Relaxed structures: amorphous Ge35Sn15Te35Se15

A learned potential made each cell by melting and quenching, and DFT then relaxed it at 0 K.

A cell of the glass, with its volume free (35 Ge, 15 Se, 15 Sn and 35 Te atoms), relaxed in r2SCAN+rVV10:
100
Lattice="14.3637 0 0 0 14.3637 0 0 0 14.3637" pbc="T T T"
Te 6.8 13.844 0.039
Ge 2.61 8.024 0.069
Sn 9.056 12.074 0.157
Sn 6.454 6.304 0.287
Ge 13.851 1.572 0.455
Te 0.612 6.4 0.55
Te 7.819 9.504 0.739
Ge 10.014 4.799 0.916
Te 5.413 3.635 0.993
Ge 5.228 11.026 1.205
Ge 0.96 11.222 1.385
Te 1.986 2.222 1.524
Te 12.568 3.997 1.569
Ge 12.82 11.888 1.643
Te 4.012 8.727 2.145
Te 2.983 12.753 2.158
Te 8.923 2.742 2.606
Te 9.776 13.063 2.817
Se 13.754 14.011 2.914
Te 10.493 6.793 2.957
Sn 7.063 0.123 3.17
Ge 0.335 6.48 3.244
Ge 8.633 9.02 3.229
Sn 0.933 9.209 3.176
Ge 5.033 4.253 3.538
Se 12.631 10.272 3.496
Sn 7.558 5.426 3.648
Ge 11.266 3.099 3.651
Ge 2.07 0.879 3.907
Te 2.984 5.95 4.018
Te 6.162 11.74 4.115
Ge 12.61 1.197 4.431
Ge 8.773 11.247 4.443
Te 6.552 8.066 4.596
Te 4.409 2.046 4.853
Te 0.267 2.839 4.967
Se 1.948 10.859 5.019
Ge 11.039 5.152 5.098
Sn 13.836 12.203 5.202
Se 8.043 0.022 5.992
Se 14.003 8.081 5.981
Ge 2.68 4.303 6.223
Te 8.691 4.737 6.245
Se 11.91 0.083 6.376
Se 10.299 8.749 6.378
Ge 6.006 13.168 6.596
Ge 9.801 11.29 6.844
Ge 0.7 6.07 6.914
Ge 12.607 5.558 7.088
Ge 1.299 9.562 7.052
Te 1.882 13.847 7.054
Sn 7.916 7.59 7.242
Te 5.037 5.403 7.271
Sn 3.935 8.105 7.465
Sn 13.926 1.574 7.709
Te 7.273 10.981 7.806
Sn 9.247 1.531 7.869
Ge 11.525 7.594 8.15
Se 11.824 3.609 8.198
Ge 4.805 0.727 8.316
Te 13.609 11.135 8.325
Te 6.722 2.699 9.034
Se 1.792 3.478 9.042
Se 3.438 10.995 9.055
Ge 1.492 12.389 9.21
Te 1.568 7.202 9.327
Se 9.754 6.495 9.513
Te 5.714 8.297 9.848
Ge 12.556 9.127 9.838
Ge 2.92 1.534 9.945
Se 9.195 13.967 10.007
Te 12.801 14.227 10.216
Sn 5.136 5.48 10.253
Ge 7.725 11.954 10.342
Sn 12.051 5.065 10.579
Te 10.327 10.312 10.594
Te 5.452 13.589 10.559
Ge 2.434 5.036 10.818
Ge 3.295 9.321 10.913
Ge 1.069 14.26 10.858
Ge 7.384 1.029 11.041
Se 10.233 3.161 11.278
Ge 8.835 7.872 11.467
Se 0.65 10.413 11.694
Ge 13.926 8.192 11.825
Ge 11.995 1.723 11.94
Te 4.214 2.345 12.102
Te 7.415 5.19 12.099
Te 14.069 3.171 12.517
Sn 11.612 11.897 12.866
Te 4.24 11.165 12.953
Se 4.237 6.845 13.099
Te 10.759 6.862 13.242
Te 0.775 13.63 13.39
Sn 8.298 2.04 13.56
Ge 1.936 10.27 13.705
Sn 2.854 4.351 13.801
Te 12.294 9.115 13.892
Te 10.948 0.598 14.035
Ge 3.213 0.178 14.346

A cell of the glass, with its volume free (35 Ge, 15 Se, 15 Sn and 35 Te atoms), relaxed in r2SCAN+rVV10:
100
Lattice="14.3804 0 0 0 14.3804 0 0 0 14.3804" pbc="T T T"
Te 11.931 3.591 0.137
Ge 7.85 8.212 0.318
Te 2.319 6.056 0.512
Ge 6.143 0.77 0.605
Ge 0.203 13.311 0.651
Sn 0.119 8.139 0.873
Ge 9.01 10.426 0.943
Te 6.154 11.492 1.035
Te 2.779 12.929 1.243
Ge 11.483 1.293 1.266
Ge 10.159 5.119 1.44
Te 11.259 8.677 1.435
Te 4.41 3.516 1.944
Se 0.787 2.064 2.063
Sn 4.223 8.486 2.349
Ge 13.481 0.27 2.429
Ge 8.475 3.518 2.381
Te 6.807 7.045 2.418
Ge 2.129 4.702 2.946
Te 13.464 5.961 2.875
Se 9.937 1.618 3.072
Te 11.058 12.431 3.136
Te 6.339 0.245 3.158
Ge 10.863 6.717 3.32
Te 0.486 10.162 3.34
Sn 3.157 0.781 3.418
Ge 12.232 10.135 3.418
Sn 6.345 3.084 4.153
Se 8.285 10.42 4.3
Sn 12.064 3.141 4.39
Te 3.114 6.776 4.427
Te 4.269 10.593 4.48
Sn 13.496 13.211 4.851
Sn 0.294 7.584 5
Te 9.603 4.332 5.489
Ge 6.424 9.651 5.547
Se 11.774 9.124 5.578
Se 1.922 13.695 5.554
Te 3.418 2.856 5.672
Sn 10.011 11.564 6.035
Te 6.455 7.087 6.089
Se 8.211 14.102 6.178
Te 12.172 0.934 6.438
Te 14.328 4.518 6.491
Ge 9.089 7.043 6.878
Sn 13.569 10.662 7.101
Ge 2.305 1.033 7.402
Ge 2.645 4.827 7.392
Sn 3.162 11.956 7.389
Sn 9.149 2.02 7.496
Ge 14.283 2.09 7.705
Ge 6.689 10.688 7.739
Te 6.5 3.549 7.838
Ge 6.941 13.134 7.946
Se 4.783 14.107 8.163
Se 11.935 6.605 8.327
Te 1.105 8.645 8.27
Te 9.027 9.769 8.339
Ge 11.347 4.113 8.396
Ge 8.082 5.484 8.741
Sn 4.322 7.095 8.729
Te 0.762 13.053 9.025
Sn 14.367 5.778 9.32
Se 2.595 3.336 9.44
Te 5.015 9.939 9.62
Te 12.159 10.311 9.727
Te 10.538 14.059 9.759
Ge 5.135 2.118 9.899
Te 13.226 2.877 10.054
Ge 8.048 13.419 10.126
Se 9.69 4.467 10.273
Se 6.428 6.206 10.36
Sn 10.822 7.615 10.607
Ge 0.035 9.313 10.634
Ge 7.203 8.538 10.89
Se 2.975 6.974 11.125
Se 7.247 1.041 11.231
Ge 2.745 4.665 11.522
Ge 1.563 13.118 11.48
Te 4.021 13.926 11.725
Sn 9.846 1.861 11.807
Ge 7.369 11.75 11.849
Te 13.467 7.277 12.072
Ge 11.516 12.514 12.055
Se 4.737 3.488 12.262
Ge 1.045 10.841 12.368
Te 9.642 10.524 12.533
Te 0.065 0.541 12.883
Ge 5.098 10.707 12.995
Se 5.96 8.304 13.106
Ge 0.861 4.464 13.234
Te 9.206 6.21 13.595
Ge 7.33 13.29 13.834
Te 2.624 9.599 13.944
Te 13.386 11.165 14.034
Ge 3.752 0.599 14.13
Te 10.069 13.964 14.058
Ge 1.802 2.259 14.203
Ge 5.661 4.937 14.246
Te 7.595 2.859 14.274

A cell of the glass, with its volume free (35 Ge, 15 Se, 15 Sn and 35 Te atoms), relaxed in r2SCAN+rVV10:
100
Lattice="14.4199 0 0 0 14.4199 0 0 0 14.4199" pbc="T T T"
Te 8.361 5.4 0.007
Ge 5.437 10.741 0.232
Te 4.847 7.012 0.404
Ge 14.215 1.286 0.573
Te 11.641 1.189 0.991
Se 1.061 6.992 1.218
Te 8.589 13.077 1.316
Te 0.567 13.296 1.305
Se 5.382 3.712 1.519
Te 4.493 14.14 1.656
Ge 11.85 8.138 1.799
Te 9.556 9.415 1.885
Te 1.047 3.035 2.157
Sn 12.31 12.504 2.425
Ge 1.631 8.993 2.547
Se 10.387 4.511 2.787
Ge 4.223 8.082 2.784
Te 5.715 10.319 2.83
Ge 5.624 1.808 2.907
Te 13.279 9.833 3.233
Ge 3.878 4.641 3.407
Te 8.147 1.597 3.622
Ge 11.491 6.487 3.591
Sn 12.822 3.032 3.683
Sn 3.546 12.125 3.883
Sn 1.946 0.898 4.097
Se 13.635 5.575 4.114
Te 5.908 6.514 4.242
Sn 8.057 9.161 4.724
Se 4.291 2.515 4.79
Sn 8.549 4.577 4.774
Sn 1.47 7.455 4.883
Se 9.533 11.657 5.086
Te 14.239 12.921 5.152
Te 5.706 13.271 5.455
Ge 12.42 0.489 5.61
Te 10.08 7.13 5.784
Te 3.112 9.652 6.09
Se 2.471 5.402 6.192
Ge 8.082 1.253 6.278
Te 0.197 2.08 6.28
Sn 11.71 10.143 6.379
Te 10.263 2.933 6.628
Ge 9.141 13.401 6.679
Te 13.905 8.099 6.798
Sn 4.831 7.314 7.038
Ge 12.553 5.794 7.125
Ge 0.515 4.595 7.489
Te 6.934 9.395 7.539
Ge 5.924 11.823 7.594
Ge 13.491 12.05 7.643
Se 5.464 4.121 8.006
Ge 7.296 5.72 7.995
Te 11.441 13.871 8.011
Sn 5.939 1.478 8.28
Se 2.695 13.83 8.535
Ge 9.122 4.177 8.714
Ge 2.436 9.765 8.738
Se 7.889 12.773 8.655
Ge 3.845 11.823 9.009
Ge 14.177 9.628 9.163
Te 11.165 9.37 9.275
Ge 0.333 13.819 9.31
Te 1.862 3.242 9.359
Ge 12.096 6.868 9.386
Te 8.397 1.914 9.875
Te 12.435 2.988 9.932
Te 3.828 7.959 10.198
Ge 10.838 4.959 10.327
Se 7.623 6.675 10.362
Sn 4.04 4.709 10.605
Te 14.412 7.199 10.632
Ge 6.348 8.934 10.629
Se 4.692 11.788 11.282
Te 0.35 11.902 11.319
Te 4.727 1.773 11.523
Ge 0.047 4.192 11.456
Sn 6.784 13.628 11.652
Ge 7.042 3.055 11.899
Se 10.776 13.995 11.932
Te 8.347 11.049 12.039
Ge 6.416 5.533 12.228
Te 0.578 1.571 12.511
Te 10.386 8.144 12.487
Ge 10.489 5.511 12.743
Sn 2.651 13.024 12.844
Ge 10.738 1.953 12.922
Se 2.447 4.931 12.955
Ge 13.117 13.342 13.117
Ge 6.297 8.823 13.349
Ge 2.45 7.47 13.549
Ge 9.897 12.413 13.561
Sn 13.353 7.898 13.832
Te 8.169 1.804 13.902
Te 12.777 4.999 13.91
Sn 3.159 2.571 14.05
Se 11.94 11.329 14.193
Ge 8.485 8.064 14.302
Te 2.824 10.547 14.415
Ge 6.317 13.06 14.365

A cell of the glass, with its volume free (35 Ge, 15 Se, 15 Sn and 35 Te atoms), relaxed in r2SCAN+rVV10:
100
Lattice="14.4084 0 0 0 14.4084 0 0 0 14.4084" pbc="T T T"
Sn 2.947 9.943 0.246
Te 11.843 0.324 0.307
Ge 9.456 13.516 0.426
Sn 2.437 13.988 0.495
Ge 8.98 4.403 0.58
Ge 5.728 6.443 0.554
Te 11.387 10.069 0.666
Sn 13.183 3.482 0.88
Ge 0.921 5.428 0.929
Sn 9.22 7.04 1.375
Te 6.801 10.132 1.479
Sn 5.42 13.235 1.504
Te 0.502 7.968 1.854
Sn 13.137 12.26 1.89
Te 4.696 1.784 2.026
Te 9.04 2.477 2.401
Te 11.701 5.931 2.476
Ge 9.391 9.906 2.545
Ge 9.274 12.476 2.718
Se 2.017 4.377 2.858
Te 5.852 5.207 3.038
Sn 3.32 8.003 3.015
Se 3.221 10.793 3.002
Te 1.011 14.223 3.109
Ge 6.633 2.671 3.778
Te 11.219 13.826 3.947
Te 7.089 13.172 4.028
Ge 2.875 1.732 4.066
Te 12.977 2.668 4.064
Se 13.88 10.59 4.129
Ge 7.753 6.796 4.205
Ge 14.223 6.97 4.22
Ge 10.676 4.18 4.325
Ge 1.573 11.843 4.53
Ge 0.423 4.599 4.624
Se 5.926 8.383 5.051
Te 10.463 8.956 5.25
Te 2.027 7.689 5.641
Ge 12.007 11.422 5.673
Te 3.967 14.311 5.749
Sn 9.129 0.577 5.753
Te 4.05 4.142 5.896
Ge 12.655 7.776 5.945
Sn 7.56 10.823 6.129
Ge 12.865 0.897 6.184
Te 8.069 4.953 6.294
Ge 1.62 5.016 6.894
Te 12.16 5.398 6.892
Sn 1.258 13.493 6.93
Ge 5.503 7.794 7.328
Se 10.989 1.9 7.444
Te 0.738 2.167 7.386
Te 4.876 11.564 7.446
Ge 5.728 5.359 7.541
Se 9.211 12.747 7.476
Te 7.039 1.676 7.934
Sn 4.073 1.831 7.851
Ge 9.822 6.442 7.928
Ge 13.647 9.011 7.882
Se 13.223 11.335 7.925
Ge 3.935 9.274 8.563
Te 7.583 8.727 8.75
Ge 1.503 8.849 8.889
Ge 7.712 13.733 9.098
Ge 11.418 14.391 9.142
Te 2.387 6.537 9.737
Te 9.602 4.46 9.838
Se 5.441 4.717 9.801
Se 12.317 8.181 9.792
Ge 5.676 12.383 9.911
Ge 4.084 14.362 9.903
Ge 0.917 1.644 9.999
Te 1.598 13.44 10.095
Ge 5.643 9.752 10.343
Ge 13.499 5.928 10.556
Te 12.798 1.745 10.806
Sn 7.08 2.582 10.771
Te 9.343 0.299 10.896
Se 1.045 10.15 10.86
Sn 7.594 6.391 11.281
Te 11.794 11.906 11.294
Sn 2.608 3.196 11.676
Ge 11.201 5.519 11.716
Se 4.533 1.268 11.888
Ge 13.233 9.411 11.881
Se 8.262 10.824 11.978
Sn 2.192 7.856 12.371
Se 5.589 8.265 12.41
Ge 13.426 14.014 12.539
Se 14.122 6.805 12.781
Te 9.948 7.535 12.917
Se 4.399 11.637 13.098
Te 10.852 3.442 13.32
Ge 10.127 11.688 13.301
Ge 6.408 10.349 13.384
Te 6.789 4.342 13.466
Te 0.97 1.833 13.734
Te 7.264 0.113 13.978
Te 3.279 5.506 14.027
Te 0.742 11.735 14.026

A cell of the glass, with its volume free (35 Ge, 15 Se, 15 Sn and 35 Te atoms), relaxed in r2SCAN+rVV10:
100
Lattice="14.4196 0 0 0 14.4196 0 0 0 14.4196" pbc="T T T"
Sn 5.037 1.039 0.246
Ge 9.863 11.849 0.297
Te 7.726 13.6 0.268
Se 6.47 3.308 0.383
Se 14.305 4.489 0.435
Ge 2.396 11.335 0.624
Te 11.79 8.443 0.736
Sn 14.378 1.329 0.757
Sn 12.989 11.468 0.889
Sn 8.891 1.864 0.991
Se 11.668 0.6 1.202
Te 5.546 6.671 1.618
Ge 3.111 5.713 1.786
Se 1.698 7.639 1.846
Te 9.106 5.292 1.921
Te 0.91 13.196 1.928
Ge 9.478 9.067 2.4
Ge 3.383 9.321 2.604
Ge 6.602 4.324 2.699
Ge 4.878 1.066 3.027
Te 10.29 11.637 2.97
Ge 11.68 1.731 3.265
Se 13.616 9.962 3.313
Te 4.237 12.936 3.394
Se 7.221 1.393 3.536
Ge 10.818 4.103 3.534
Te 12.85 5.783 3.516
Sn 7.267 12.54 3.475
Se 6.917 9.848 3.582
Se 14.062 1.769 3.792
Ge 2.641 4.574 3.988
Ge 1.446 9.809 4.296
Ge 0.237 4.039 4.37
Ge 3.804 2.488 4.762
Ge 4.631 8.029 4.755
Ge 13.426 11.937 4.856
Te 10.662 0.266 5.168
Te 10.407 8.553 5.395
Te 6.846 6.741 5.629
Ge 2.98 6.341 5.726
Ge 7.811 9.206 5.744
Te 9.839 4.265 5.934
Te 0.768 7.746 5.87
Se 1.225 11.582 5.926
Ge 4.024 12.639 6.127
Sn 7.952 1.518 6.158
Se 5.484 3.287 6.324
Te 2.466 0.918 6.423
Te 6.935 12.974 6.411
Sn 12.287 6.174 6.51
Ge 12.01 10.37 6.565
Te 4.441 9.822 6.792
Te 14.334 3.926 6.972
Sn 11.637 2.032 7.323
Se 10.289 11.73 7.614
Ge 6.868 10.483 7.762
Sn 2.644 4.785 7.916
Ge 4.025 2.288 8.164
Sn 5.661 6.022 8.478
Te 13.664 14.268 8.454
Sn 5.795 0.043 8.984
Te 9.549 0.8 9.108
Te 12.686 9.299 9.131
Ge 11.29 13.312 9.128
Te 8.043 4.444 9.259
Te 3.246 12.968 9.429
Te 11.74 5.047 9.514
Te 2.014 9.178 9.475
Ge 1.597 6.6 9.649
Ge 9.587 6.586 9.948
Ge 13.563 6.919 9.894
Te 6.553 8.299 10.124
Sn 9.987 9.877 10.457
Ge 13.054 1.538 10.703
Se 0.404 3.425 10.773
Te 7.064 12.166 10.758
Ge 4.201 9.32 10.887
Sn 14.397 11.837 10.921
Te 4.408 4.617 11.23
Sn 2.401 1.588 11.343
Ge 4.499 11.766 11.389
Te 6.147 1.447 11.641
Te 11.365 12.27 11.573
Ge 7.484 3.81 12.042
Ge 2.33 6.111 12.035
Ge 8.302 14.241 12.063
Te 0.093 14.392 12.435
Se 9.479 6.428 12.502
Te 13.742 7.084 12.492
Te 9.89 2.624 12.645
Ge 13.178 4.509 12.626
Sn 6.087 6.464 12.893
Ge 10.28 8.741 13.053
Te 3.591 8.205 13.155
Te 0.527 10.317 13.388
Se 3.934 12.71 13.543
Ge 10.861 4.827 13.872
Se 2.727 2.364 13.972
Ge 2.125 4.712 14.147
Te 8.098 9.691 14.339

A cell of the glass, with its volume free (35 Ge, 15 Se, 15 Sn and 35 Te atoms), relaxed in r2SCAN+rVV10:
100
Lattice="14.3337 0 0 0 14.3337 0 0 0 14.3337" pbc="T T T"
Ge 14.241 5.218 0.027
Sn 12.349 13.828 0.025
Ge 7.87 2.726 0.72
Se 2.522 8.323 0.712
Te 13.04 7.615 0.783
Ge 8.374 8.588 0.828
Te 2.257 2.081 0.95
Ge 3.849 4.249 1.032
Se 0.433 11.528 1.134
Te 6.105 7.129 1.194
Ge 3.966 14.249 1.516
Se 10.097 14.055 1.654
Te 4.766 11.04 1.822
Ge 10.125 11.61 1.848
Sn 10.725 5.616 1.92
Ge 7.638 10.784 1.898
Te 6.574 0.872 2.224
Se 0.142 4.669 2.583
Se 8.362 4.305 2.74
Ge 4.271 8.505 2.74
Te 13.789 0.401 2.94
Sn 12.232 2.936 2.875
Te 9.482 7.898 3.156
Ge 13.443 6.847 3.413
Te 4.516 4.394 3.571
Ge 6.802 6.107 3.64
Ge 1.734 1.769 3.722
Te 11.966 11.198 3.739
Sn 2.49 11.41 4.002
Se 3.216 14.076 3.958
Ge 7.219 2.519 4.378
Te 1.445 8.077 4.36
Te 7.799 11.667 4.555
Ge 6.057 9.606 4.73
Te 9.708 1.208 5.035
Ge 12.448 13.556 5.142
Ge 12.012 5.22 5.427
Sn 9.906 9.914 5.634
Sn 1.238 5.399 5.664
Se 13.126 2.974 5.922
Te 5.893 0.574 6.095
Se 4.34 10.909 6.06
Te 0.328 12.16 6.185
Ge 13.918 9.299 6.352
Te 9.515 4.935 6.592
Te 7.21 8.015 6.641
Se 2.1 1.649 6.91
Ge 3.989 3.255 7.018
Sn 3.968 8.242 7.012
Ge 8.333 14.093 7.065
Ge 10.778 2.497 7.213
Te 13.297 6.505 7.371
Ge 6.88 2.816 7.65
Te 10.394 11.974 7.771
Ge 0.158 2.644 7.969
Te 2.808 5.389 8.223
Ge 11.995 9.874 8.23
Sn 4.231 14.01 8.343
Te 1.368 9.001 8.41
Ge 7.008 9.999 8.546
Se 8.725 1.57 8.805
Te 13.143 0.535 8.928
Ge 0.541 12.741 8.877
Ge 9.577 5.674 9.149
Ge 3.137 11.042 9.178
Ge 10.226 8.14 9.3
Ge 0.469 4.715 9.495
Se 4.806 9.134 9.512
Te 4.884 2.365 9.575
Se 7.37 5.021 9.823
Te 6.797 12.854 9.839
Te 11.434 4.072 10.299
Te 13.014 11.246 10.368
Se 8.245 8.954 10.512
Sn 2.363 0.425 10.826
Sn 9.674 11.593 10.841
Sn 7.101 1.132 11.207
Se 11.801 7.965 11.162
Sn 0.216 8.912 11.449
Te 1.55 3.113 11.595
Ge 13.47 1.792 11.675
Te 10.489 0.036 11.926
Te 3.499 6.537 11.859
Te 2.402 10.911 11.956
Sn 6.648 6.335 12.139
Ge 5.443 11.981 12.116
Ge 12.104 5.847 12.328
Se 0.266 13.885 12.397
Sn 9.674 2.994 12.605
Te 4.63 0.147 12.789
Sn 4.416 9.075 13.226
Te 5.8 3.68 13.547
Te 9.636 5.933 13.542
Te 7.749 11.917 13.608
Te 11.165 10.759 13.841
Ge 13.707 9.988 13.944
Ge 8.606 0.108 13.988
Ge 1.984 12.822 14.074
Te 12.173 2.601 14.238
Ge 2.396 6.038 14.209
